Relaxed crystal structures

La2EuAl2O7 (I4/mmm), relaxed in r2SCAN:
{"group": "I4/mmm", "cell": {"a": 3.751, "c": 20.466}, "sites": [["La", "4e", 0, 0, 0.181], ["Eu", "2a", 0, 0, 0], ["Al", "4e", 0, 0, 0.4098], ["O", "2b", 0, 0, 0.5], ["O", "4e", 0, 0, 0.3005], ["O", "8g", 0, 0.5, 0.0981]]}

Re3BeAlSi4 (Imm2), relaxed in HSE06:
{"group": "Imm2", "cell": {"a": 9.392, "b": 3.122, "c": 7.739}, "sites": [["Re", "2a", 0, 0, 0], ["Re", "4c", 0.3258, 0, 0.0031], ["Al", "2a", 0, 0, 0.3443], ["Be", "2a", 0, 0, 0.6575], ["Si", "4c", 0.343, 0, 0.3288], ["Si", "4c", 0.3318, 0, 0.6663]]}

Mo2ReAlSi5 (Fmm2), relaxed in r2SCAN:
{"group": "Fmm2", "cell": {"a": 13.555, "b": 4.521, "c": 7.865}, "sites": [["Re", "4a", 0, 0, 0], ["Mo", "8d", 0.3318, 0, 0.0028], ["Al", "4a", 0, 0, 0.3301], ["Si", "4a", 0, 0, 0.6575], ["Si", "8d", 0.3359, 0, 0.3362], ["Si", "8d", 0.3319, 0, 0.6655]]}

Re3BeAlSi4 (C2), relaxed in r2SCAN:
{"group": "C2", "cell": {"a": 4.531, "b": 7.778, "c": 6.474, "beta": 90.08}, "sites": [["Re", "2a", 0, 0, 0], ["Re", "4c", 0.249, 0.2512, 0.6572], ["Be", "2a", 0, 0.3283, 0], ["Al", "2a", 0, 0.6648, 0], ["Si", "4c", 0.2349, 0.4153, 0.3155], ["Si", "4c", 0.2499, 0.5786, 0.6682]]}
